Relaxed structures: Fd-3m Gd2Ti2O7(100) on I4/mcm Ba3SiO5(001)

1 cell of Gd2Ti2O7(100) on 1 of Ba3SiO5(001), with [011] along [100]; the film is strained by +1.2% and +1.2% in the plane and −0.8% along its normal. The learned potential PET-MAD placed the film on the substrate, for up to three pairs of terminations. DFT then relaxed up to 6 Å on each side of the interface, with the rest of the substrate held and the rest of the film rigid, and the same atoms of each slab alone.

The interface (24 Ba, 16 Gd, 96 O, 8 Si and 16 Ti atoms), relaxed in r2SCAN+rVV10:
160
Lattice="7.2517 0 0 0 7.2517 0 0 0 57.6" pbc="T T F"
O 7.238 7.24 6.802
Ba 6.087 1.927 6.865
Ba 1.157 5.317 6.861
O 0.989 2.771 8.477
O 6.267 4.454 8.461
O 4.512 1.065 8.569
O 2.743 6.19 8.555
Si 3.626 7.249 9.44
Si 0.001 3.621 9.463
Ba 3.626 3.628 9.534
Ba 0.002 0.002 9.586
O 2.65 0.859 10.473
O 6.375 2.658 10.473
O 0.876 4.599 10.461
O 4.601 6.378 10.467
O 0 0 12.275
Ba 4.944 1.318 12.275
Ba 1.318 2.308 12.275
O 3.626 3.626 12.275
Ba 5.934 4.944 12.275
Ba 2.308 5.934 12.275
O 2.697 0.929 14.101
O 6.323 2.697 14.101
O 0.929 4.555 14.101
O 4.555 6.323 14.101
Ba 0 0 15.085
Si 3.626 0 15.085
Si 0 3.626 15.085
Ba 3.626 3.626 15.085
O 4.555 0.929 16.069
O 0.929 2.697 16.069
O 6.323 4.555 16.069
O 2.697 6.323 16.069
O 0 0 17.895
Ba 2.308 1.318 17.895
Ba 5.934 2.308 17.895
O 3.626 3.626 17.895
Ba 1.318 4.944 17.895
Ba 4.944 5.934 17.895
O 4.555 0.929 19.722
O 0.929 2.697 19.722
O 6.323 4.555 19.722
O 2.697 6.323 19.722
Ba 0 0 20.706
Si 3.626 0 20.706
Si 0 3.626 20.706
Ba 3.626 3.626 20.706
O 2.697 0.929 21.689
O 6.323 2.697 21.689
O 0.929 4.555 21.689
O 4.555 6.323 21.689
Ba 4.928 1.36 23.475
O 3.612 3.688 23.45
Ba 5.932 4.957 23.529
Ba 2.301 5.938 23.496
O 0.037 7.218 23.49
Ba 1.293 2.317 23.575
O 4.45 6.577 25.152
O 6.27 2.633 25.303
O 1.007 4.287 25.51
O 2.765 1.292 25.659
Ba 3.63 3.83 26.171
Ba 7.202 7.116 26.253
Si 3.664 0.108 26.358
Si 7.027 3.623 26.387
O 6.026 4.821 26.829
O 2.676 6.355 27.17
O 4.712 0.708 27.499
O 0.182 2.712 27.714
Ba 2.28 1.65 28.811
O 4.223 3.209 28.78
O 7.155 7.13 28.803
Ba 4.468 5.686 29.077
Gd 5.825 1.953 29.233
Ti 0.443 6.29 30.26
O 2.185 5.937 30.691
O 6.486 5.011 30.808
O 4.705 0.474 30.88
O 2.179 2.631 31.128
O 0.215 0.451 31.333
O 5.904 2.647 31.719
Ti 5.746 0.783 32.311
Gd 2.192 0.961 32.443
Gd 2.299 4.325 32.381
Ti 5.992 4.313 32.475
O 5.86 6.259 33.238
O 4.356 4.132 33.463
O 0.235 4.152 33.515
O 4.362 1.172 33.599
O 2.264 6.264 33.609
O 0.116 1.2 33.692
O 2.278 2.634 34.176
Gd 0.452 6.289 34.838
Gd 4.088 6.269 34.815
Ti 0.448 2.562 34.91
Ti 4.059 2.619 34.909
O 5.891 2.652 35.653
O 0.789 1.166 36.121
O 3.755 1.177 36.133
O 0.778 4.122 36.135
O 3.74 4.145 36.12
O 5.892 6.279 36.127
O 2.264 6.28 36.6
Ti 2.265 0.842 37.384
Gd 5.892 0.839 37.385
Ti 2.265 4.466 37.383
Gd 5.891 4.465 37.384
O 2.265 2.654 38.166
O 0.778 0.501 38.635
O 3.739 0.518 38.649
O 5.892 2.652 38.641
O 0.791 4.793 38.648
O 3.756 4.8 38.634
O 5.891 6.278 39.116
Gd 0.453 2.656 39.897
Gd 4.079 2.652 39.899
Ti 0.454 6.28 39.899
Ti 4.078 6.277 39.897
O 2.265 6.278 40.681
O 0.114 0.519 41.147
O 4.415 4.792 41.149
O 4.404 0.496 41.163
O 2.266 2.653 41.155
O 0.129 4.803 41.161
O 5.889 2.654 41.628
Gd 2.265 0.839 42.412
Ti 5.891 0.841 42.411
Gd 2.266 4.465 42.412
Ti 5.89 4.468 42.412
O 5.891 6.28 43.194
O 0.131 1.174 43.662
O 4.417 1.167 43.675
O 0.113 4.144 43.676
O 4.404 4.127 43.662
O 2.266 6.278 43.669
O 2.266 2.652 44.144
Ti 0.387 2.688 44.897
Ti 4.042 2.785 44.905
Gd 0.401 6.285 44.876
Gd 4.086 6.247 44.962
O 5.901 2.65 45.584
O 3.585 4.183 45.975
O 0.671 4.251 46.155
O 5.914 6.36 46.21
O 3.861 1.221 46.339
O 0.723 1.291 46.423
O 2.253 6.45 46.484
Ti 2.1 4.687 47.311
Ti 2.383 1.015 47.367
Gd 5.918 1.102 47.35
Gd 6.248 4.749 47.77
O 2.29 2.798 47.978
O 3.86 4.973 48.318
O 0.983 5.136 48.605
O 5.585 2.807 48.692
O 5.724 6.705 49.001
O 3.091 0.61 49.115
Gd 3.718 3.138 49.59
Ti 4.077 6.263 49.586
O 3.951 5 50.839

The strained slab of Fd-3m Gd2Ti2O7(100) alone (16 Gd, 56 O and 16 Ti atoms), relaxed in r2SCAN+rVV10:
88
Lattice="7.2517 0 0 0 7.2517 0 0 0 35.84" pbc="T T F"
O 0.275 0.359 6.923
Gd 0.028 2.258 8.137
Ti 0.431 6.384 8.199
O 6.706 4.806 8.716
O 2.098 5.971 8.755
O 1.918 2.599 9.041
O 4.637 0.308 9.162
O 0.219 0.43 9.458
O 5.912 2.615 9.838
Gd 2.612 0.667 10.001
Gd 2.271 4.293 10.423
Ti 5.731 0.728 10.492
Ti 6.002 4.392 10.456
O 5.872 6.207 11.306
O 4.344 4.117 11.412
O 0.222 4.173 11.498
O 2.272 6.291 11.556
O 4.303 1.15 11.652
O 7.221 1.224 11.811
O 2.271 2.727 12.223
Gd 0.461 6.403 12.847
Ti 0.425 2.605 12.913
Ti 4.018 2.697 12.92
Gd 4.021 6.338 12.916
O 5.883 2.72 13.675
O 0.78 1.234 14.143
O 3.731 4.213 14.141
O 5.884 6.347 14.149
O 3.746 1.245 14.155
O 0.769 4.19 14.157
O 2.255 6.348 14.622
Ti 2.256 0.91 15.406
Gd 5.884 0.907 15.406
Ti 2.257 4.535 15.405
Gd 5.883 4.533 15.406
O 2.256 2.722 16.188
O 0.77 0.569 16.657
O 3.73 0.586 16.671
O 5.884 2.72 16.663
O 0.783 4.861 16.67
O 3.748 4.868 16.656
O 5.883 6.346 17.138
Gd 0.445 2.724 17.919
Gd 4.071 2.72 17.921
Ti 0.445 6.348 17.921
Ti 4.07 6.345 17.919
O 2.257 6.346 18.703
O 0.105 0.587 19.169
O 4.395 0.565 19.185
O 2.258 2.721 19.177
O 0.121 4.871 19.183
O 4.406 4.859 19.171
O 5.881 2.722 19.65
Gd 2.257 0.907 20.434
Ti 5.883 0.909 20.433
Gd 2.258 4.533 20.434
Ti 5.882 4.536 20.434
O 5.882 6.348 21.215
O 0.122 1.242 21.684
O 4.409 1.235 21.697
O 0.104 4.212 21.698
O 4.396 4.195 21.684
O 2.258 6.346 21.691
O 2.257 2.72 22.166
Ti 0.379 2.756 22.919
Ti 4.034 2.853 22.927
Gd 0.392 6.353 22.898
Gd 4.078 6.315 22.984
O 5.893 2.718 23.605
O 3.577 4.25 23.997
O 0.663 4.319 24.177
O 5.905 6.428 24.232
O 3.853 1.289 24.361
O 0.715 1.359 24.445
O 2.245 6.518 24.506
Ti 2.091 4.755 25.332
Ti 2.375 1.083 25.389
Gd 5.91 1.17 25.372
Gd 6.24 4.817 25.792
O 2.282 2.866 26
O 3.851 5.041 26.34
O 0.975 5.204 26.627
O 5.577 2.875 26.714
O 5.716 6.773 27.023
O 3.083 0.678 27.137
Gd 3.71 3.206 27.612
Ti 4.069 6.331 27.608
O 3.942 5.068 28.861

The interface (24 Ba, 16 Gd, 96 O, 8 Si and 16 Ti atoms), relaxed in r2SCAN+rVV10:
160
Lattice="7.2517 0 0 0 7.2517 0 0 0 57.6" pbc="T T F"
Ba 1.157 5.317 6.747
O 7.238 7.24 6.688
Ba 6.087 1.927 6.751
O 6.267 4.454 8.347
O 0.989 2.771 8.363
O 2.743 6.19 8.441
O 4.512 1.065 8.455
Si 0.001 3.621 9.348
Si 3.626 7.249 9.326
Ba 3.626 3.628 9.42
Ba 0.002 0.002 9.472
O 0.876 4.599 10.347
O 2.65 0.859 10.358
O 6.375 2.658 10.359
O 4.601 6.378 10.352
O 0 0 12.161
Ba 4.944 1.318 12.161
Ba 1.318 2.308 12.161
O 3.626 3.626 12.161
Ba 5.934 4.944 12.161
Ba 2.308 5.934 12.161
O 2.697 0.929 13.987
O 6.323 2.697 13.987
O 0.929 4.555 13.987
O 4.555 6.323 13.987
Ba 0 0 14.971
Si 3.626 0 14.971
Si 0 3.626 14.971
Ba 3.626 3.626 14.971
O 4.555 0.929 15.955
O 0.929 2.697 15.955
O 6.323 4.555 15.955
O 2.697 6.323 15.955
O 0 0 17.781
Ba 2.308 1.318 17.781
Ba 5.934 2.308 17.781
O 3.626 3.626 17.781
Ba 1.318 4.944 17.781
Ba 4.944 5.934 17.781
O 4.555 0.929 19.608
O 0.929 2.697 19.608
O 6.323 4.555 19.608
O 2.697 6.323 19.608
Ba 0 0 20.591
Si 3.626 0 20.591
Si 0 3.626 20.591
Ba 3.626 3.626 20.591
O 2.697 0.929 21.575
O 6.323 2.697 21.575
O 0.929 4.555 21.575
O 4.555 6.323 21.575
Ba 2.241 5.94 23.344
Ba 4.96 1.351 23.418
Ba 1.311 2.267 23.442
O 3.667 3.668 23.407
Ba 5.936 5.001 23.434
O 7.231 7.228 23.393
O 1.053 4.339 25.136
O 4.192 6.593 25.063
O 6.508 2.424 25.299
O 2.631 1.408 25.682
Ba 3.59 3.913 26.027
Si 7.163 3.687 26.114
Si 3.456 0.136 26.284
O 5.998 4.792 26.303
Ba 7.016 7.221 26.482
O 2.413 6.417 27.111
O 4.516 0.625 27.444
O 0.532 3.207 27.574
Ba 2.487 1.943 28.739
O 6.673 5.707 28.867
O 4.389 3.599 28.951
Ba 3.868 5.982 29.154
Gd 6.425 3.352 29.379
O 0.012 1.144 29.473
Ti 7.081 6.768 30.174
O 1.602 6.563 30.994
O 5.39 0.03 31.068
O 1.861 2.764 31.23
O 6.687 4.884 31.311
O 5.487 2.636 31.977
Gd 1.527 4.599 32.258
Gd 1.83 1.057 32.546
Ti 5.436 0.891 32.635
Ti 5.613 4.367 32.719
O 5.474 6.211 33.512
O 3.864 1.109 33.631
O 7.032 1.117 33.65
O 3.899 4.099 33.665
O 1.826 6.288 33.748
O 7.048 4.096 33.797
O 1.823 2.585 34.415
Gd 3.646 6.188 34.944
Ti 3.591 2.671 35.014
Gd 0.05 6.275 35.014
Ti 0.041 2.592 35.126
O 5.462 2.602 35.802
O 0.36 1.115 36.27
O 3.326 1.126 36.282
O 0.349 4.072 36.284
O 3.311 4.094 36.268
O 5.463 6.228 36.276
O 1.835 6.229 36.749
Ti 1.835 0.791 37.533
Gd 5.463 0.788 37.533
Ti 1.836 4.416 37.532
Gd 5.462 4.414 37.533
O 1.836 2.603 38.315
O 0.349 0.45 38.783
O 3.31 0.467 38.797
O 5.463 2.601 38.79
O 0.362 4.742 38.796
O 3.327 4.749 38.783
O 5.462 6.227 39.265
Gd 0.024 2.605 40.045
Gd 3.65 2.601 40.048
Ti 0.025 6.229 40.047
Ti 3.649 6.226 40.046
O 1.836 6.228 40.83
O 3.975 0.446 41.312
O 6.937 0.468 41.296
O 1.837 2.602 41.304
O 3.986 4.74 41.297
O 6.952 4.752 41.31
O 5.46 2.603 41.776
Gd 1.836 0.788 42.561
Ti 5.462 0.79 42.559
Gd 1.837 4.414 42.561
Ti 5.461 4.417 42.56
O 5.462 6.229 43.342
O 3.988 1.116 43.824
O 6.953 1.123 43.81
O 3.975 4.076 43.811
O 6.936 4.093 43.825
O 1.837 6.227 43.817
O 1.837 2.602 44.293
Ti 3.612 2.601 44.916
Gd 3.671 6.23 45.021
Gd 0.036 6.224 45.145
Ti 7.159 2.6 45.167
O 5.439 2.598 45.729
O 5.421 6.224 46.249
O 3.398 1.116 46.262
O 3.401 4.085 46.261
O 0.226 1.102 46.52
O 0.226 4.099 46.523
O 1.798 6.227 46.636
Ti 2.025 0.847 47.423
Ti 2.027 4.356 47.421
Gd 5.356 0.776 47.601
Gd 5.36 4.421 47.603
O 1.899 2.601 48.248
O 3.101 0.272 48.707
O 5.148 2.597 48.741
O 3.096 4.933 48.707
O 5.57 6.224 48.969
Gd 3.544 2.594 50.09
Ti 4.049 6.223 50.094
O 3.992 0.553 50.987
O 3.991 4.636 50.98

The strained slab of Fd-3m Gd2Ti2O7(100) alone (16 Gd, 56 O and 16 Ti atoms), relaxed in r2SCAN+rVV10:
88
Lattice="7.2517 0 0 0 7.2517 0 0 0 35.84" pbc="T T F"
O 7.149 5.057 6.879
O 7.24 0.907 7.133
Gd 6.911 3.001 7.851
Ti 7.156 6.537 7.897
O 5.599 0.031 8.98
O 1.471 6.558 8.998
O 1.404 2.785 9.133
O 6.67 4.929 9.328
O 5.521 2.654 9.783
Gd 1.578 4.671 10.212
Gd 1.81 1.029 10.393
Ti 5.475 0.835 10.509
Ti 5.612 4.378 10.657
O 5.444 6.226 11.448
O 3.855 1.146 11.48
O 3.835 4.111 11.517
O 7.033 1.132 11.561
O 7.053 4.109 11.736
O 1.817 6.344 11.686
O 1.815 2.574 12.326
Ti 3.556 2.655 12.881
Gd 3.629 6.22 12.878
Gd 0.037 6.291 12.931
Ti 0.01 2.59 13.034
O 5.457 2.599 13.707
O 0.355 1.113 14.175
O 3.321 1.124 14.187
O 0.344 4.069 14.189
O 3.306 4.092 14.173
O 5.458 6.226 14.181
O 1.83 6.227 14.654
Ti 1.831 0.789 15.438
Gd 5.458 0.786 15.438
Ti 1.832 4.413 15.437
Gd 5.457 4.412 15.438
O 1.831 2.601 16.22
O 0.344 0.448 16.689
O 3.305 0.465 16.703
O 5.458 2.599 16.695
O 0.358 4.74 16.702
O 3.323 4.747 16.688
O 5.458 6.225 17.17
Gd 0.019 2.603 17.951
Gd 3.645 2.599 17.953
Ti 0.02 6.227 17.952
Ti 3.644 6.224 17.951
O 1.831 6.225 18.735
O 3.97 0.443 19.217
O 6.932 0.466 19.201
O 1.833 2.6 19.209
O 3.981 4.738 19.203
O 6.947 4.75 19.215
O 5.455 2.601 19.682
Gd 1.831 0.786 20.466
Ti 5.457 0.788 20.465
Gd 1.832 4.412 20.466
Ti 5.457 4.415 20.466
O 5.457 6.227 21.247
O 3.983 1.114 21.729
O 6.949 1.121 21.716
O 3.97 4.074 21.716
O 6.931 4.091 21.73
O 1.832 6.225 21.723
O 1.832 2.599 22.198
Ti 3.607 2.599 22.822
Gd 3.666 6.228 22.926
Ti 7.154 2.598 23.072
Gd 0.031 6.222 23.051
O 5.434 2.596 23.634
O 3.393 1.114 24.167
O 3.396 4.083 24.166
O 5.417 6.222 24.154
O 0.221 1.1 24.425
O 0.221 4.097 24.429
O 1.793 6.225 24.541
Ti 2.021 0.845 25.328
Ti 2.022 4.354 25.326
Gd 5.352 0.773 25.506
Gd 5.355 4.419 25.509
O 1.894 2.599 26.154
O 3.097 0.27 26.612
O 5.143 2.595 26.647
O 3.091 4.931 26.612
O 5.565 6.222 26.874
Gd 3.539 2.592 27.996
Ti 4.044 6.221 28
O 3.987 0.551 28.892
O 3.986 4.634 28.885
